Relaxed surfaces of RuS2 (Pa-3)

Miller indices refer to the conventional cell with roughly a = 5.6 Å. A slab's termination, or an adsorbate's site, needn't be the most stable one. Unless it was free, the lattice is the bulk crystal's, which may come from another functional.

A (100) slab (8 Ru and 16 S atoms), relaxed in r2SCAN:
24
Lattice="5.6319 0 0 0 5.6319 0 0 0 24.1309" pbc="T T F"
S 2.179 0.638 7.251
S 0.637 3.453 7.251
Ru 2.775 2.749 7.949
Ru 0.04 5.565 7.949
S 5.001 2.158 8.449
S 3.447 4.974 8.449
S 2.182 2.207 10.014
S 0.634 5.023 10.014
Ru 2.819 0.029 10.655
Ru 5.629 2.845 10.655
S 4.995 0.667 11.303
S 3.453 3.483 11.303
S 2.179 0.667 12.828
S 0.637 3.483 12.828
Ru 0.003 0.029 13.475
Ru 2.813 2.845 13.475
S 4.998 2.207 14.117
S 3.45 5.023 14.117
S 2.185 2.158 15.682
S 0.631 4.974 15.682
Ru 5.591 2.749 16.182
Ru 2.856 5.565 16.182
S 4.995 0.638 16.88
S 3.453 3.453 16.88

A (110) slab (12 Ru and 24 S atoms), relaxed in r2SCAN:
36
Lattice="5.6319 0 0 0 7.9647 0 0 0 26.5719" pbc="T T F"
S 3.153 0.061 7.362
S 4.962 5.128 8.302
S 0.544 6.858 8.288
Ru 2.829 6.108 8.404
Ru 2.971 1.907 8.482
S 5.154 1.965 9.077
S 2.138 4.006 9.376
S 2.234 0.912 10.34
Ru 5.6 3.989 10.276
S 3.484 7.056 10.322
Ru 0.041 7.962 10.304
S 3.443 3.974 11.192
S 0.638 5.97 11.387
S 5.018 1.104 12.28
Ru 2.826 1.996 12.29
S 0.626 2.887 12.272
Ru 2.827 5.959 12.281
S 5.016 5.973 13.177
S 2.2 0 13.395
Ru 0.011 0.015 14.291
S 3.442 3.087 14.3
Ru 0.01 3.978 14.282
S 2.202 4.869 14.292
S 3.453 0.003 15.185
S 0.627 1.999 15.38
S 5.05 5.061 16.232
Ru 2.784 1.984 16.296
Ru 2.857 5.976 16.268
S 0.668 6.882 16.25
S 4.954 1.967 17.196
S 2.338 4.008 17.495
Ru 0.155 4.067 18.09
Ru 0.013 7.83 18.168
S 2.146 0.846 18.27
S 3.36 7.08 18.284
S 0.337 5.912 19.21

A (210) slab (40 Ru and 80 S atoms), relaxed in r2SCAN with the first 44 atoms held:
120
Lattice="11.2638 0 0 0 12.5933 0 0 0 27.0133" pbc="T T F"
S 2.184 3.366 11.27
S 7.816 3.366 11.27
S 0.632 9.663 11.27
S 6.263 9.663 11.27
S 0.632 0.282 11.4
S 6.263 0.282 11.4
S 2.184 6.579 11.4
S 7.816 6.579 11.4
Ru 2.816 0 12.247
Ru 8.448 0 12.247
Ru 0 6.297 12.247
Ru 5.632 6.297 12.247
S 3.447 6.014 13.095
S 9.079 6.014 13.095
S 5 12.311 13.095
S 10.632 12.311 13.095
S 5 2.931 13.224
S 10.632 2.931 13.224
S 3.447 9.227 13.224
S 9.079 9.227 13.224
Ru 2.816 3.778 13.507
Ru 8.448 3.778 13.507
Ru 0 10.075 13.507
Ru 5.632 10.075 13.507
S 0.632 4.625 13.789
S 6.263 4.625 13.789
S 2.184 10.922 13.789
S 7.816 10.922 13.789
S 2.184 1.542 13.919
S 7.816 1.542 13.919
S 0.632 7.838 13.919
S 6.263 7.838 13.919
Ru 0 1.259 14.766
Ru 5.632 1.259 14.766
Ru 2.816 7.556 14.766
Ru 8.448 7.556 14.766
S 3.447 0.977 15.613
S 9.079 0.977 15.613
S 5 7.274 15.613
S 10.632 7.274 15.613
S 3.447 4.19 15.743
S 9.079 4.19 15.743
S 5 10.487 15.743
S 10.632 10.487 15.743
Ru 0.291 3.683 7.527
Ru 2.525 9.98 7.527
S 2.703 3.5 7.902
S 0.113 9.797 7.902
S 9.295 3.496 8.088
S 4.785 9.793 8.088
S 10.591 0.429 8.172
S 5.016 0.479 8.16
S 3.489 6.726 8.172
S 9.064 6.776 8.16
Ru 2.827 1.223 8.536
Ru 11.252 7.52 8.536
Ru 8.512 1.318 8.596
Ru 5.567 7.615 8.596
S 6.249 2.118 8.703
S 7.83 8.414 8.703
S 0.627 1.957 8.868
S 6.297 5.41 8.867
S 2.189 8.254 8.868
S 7.783 11.707 8.867
S 0.615 5.346 8.971
S 2.201 11.643 8.971
Ru 8.463 5.023 9.689
Ru 2.761 5.066 9.718
Ru 5.617 11.32 9.689
Ru 0.055 11.362 9.718
S 5.018 4.743 10.486
S 9.062 11.04 10.486
S 10.604 4.743 10.632
S 3.476 11.039 10.632
S 3.456 1.662 10.667
S 9.076 1.658 10.717
S 5.004 7.954 10.717
S 10.623 7.959 10.667
Ru 5.636 2.517 10.964
Ru 11.261 2.498 11.029
Ru 2.819 8.795 11.029
Ru 8.444 8.814 10.964
Ru 11.259 5.037 16.042
Ru 5.639 5.059 15.993
Ru 2.821 11.334 16.042
Ru 8.441 11.356 15.993
S 2.176 5.883 16.337
S 7.819 5.91 16.316
S 0.64 12.18 16.337
S 6.261 12.207 16.316
S 6.293 2.806 16.397
S 7.787 9.102 16.397
S 0.621 2.82 16.513
S 2.195 9.117 16.513
Ru 2.861 2.484 17.305
Ru 8.44 2.526 17.302
Ru 5.639 8.823 17.302
Ru 11.219 8.78 17.305
S 5 2.173 18.054
S 10.631 2.187 18.138
S 5.011 5.581 18.135
S 3.449 8.483 18.138
S 9.079 8.47 18.054
S 9.068 11.878 18.135
S 10.627 5.443 18.308
S 3.453 11.74 18.308
Ru 2.804 6.28 18.451
Ru 8.364 6.28 18.464
Ru 0.012 12.577 18.451
Ru 5.715 12.576 18.464
S 2.215 0.767 18.847
S 0.601 7.063 18.847
S 7.797 0.837 18.865
S 6.283 7.134 18.865
S 7.629 4.071 18.977
S 6.451 10.368 18.977
S 2.942 4.036 19.073
S 11.138 10.333 19.073
Ru 5.32 3.86 19.486
Ru 8.759 10.157 19.486

A (201) slab (20 Ru and 40 S atoms), relaxed in r2SCAN:
60
Lattice="5.6319 0 0 0 12.5933 0 0 0 26.578" pbc="T T F"
S 3.004 1.643 7.289
S 2.182 10.868 7.315
Ru 2.956 3.747 7.815
Ru 5.616 10.073 7.795
S 3.456 9.262 7.894
S 2.123 5.938 8.028
S 5.126 4.056 8.375
S 0.616 0.839 8.573
Ru 2.842 0.03 8.848
Ru 5.626 6.306 8.944
S 5.05 11.728 9.174
S 0.633 8.55 9.292
S 3.417 6.591 9.695
S 2.253 3.366 9.891
Ru 0.061 2.493 10.137
Ru 2.798 8.833 10.141
S 3.51 1.64 10.436
S 2.199 11.057 10.566
S 4.977 9.103 11.01
S 0.62 5.913 11.083
Ru 2.822 5.038 11.386
Ru 0.006 11.329 11.417
S 5.01 4.182 11.664
S 0.658 0.976 11.814
S 3.454 11.614 12.26
S 2.173 8.409 12.369
Ru 5.621 7.56 12.645
Ru 2.841 1.251 12.669
S 3.439 6.716 12.929
S 2.208 3.496 13.067
S 5.024 1.541 13.511
S 0.623 10.915 13.649
Ru 0.025 3.787 13.909
Ru 2.805 10.071 13.933
S 4.989 9.222 14.209
S 0.638 6.017 14.318
S 3.474 4.061 14.764
S 2.194 0.856 14.914
Ru 0.006 -0.001 15.192
Ru 2.822 6.302 15.161
S 3.436 11.718 15.495
S 2.161 8.528 15.568
S 5.014 6.574 16.012
S 0.694 3.397 16.142
Ru 2.877 2.544 16.441
Ru 5.614 8.798 16.437
S 5.069 1.671 16.687
S 0.601 11.04 16.883
S 3.449 9.08 17.286
S 2.234 5.903 17.404
Ru 2.81 11.325 17.634
Ru 0.026 5.007 17.73
S 3.432 4.199 18.005
S 2.31 0.981 18.203
S 4.939 11.692 18.55
S 0.64 8.368 18.684
Ru 0.14 1.291 18.763
Ru 2.8 7.558 18.783
S 0.188 3.394 19.289
S 4.998 6.763 19.263
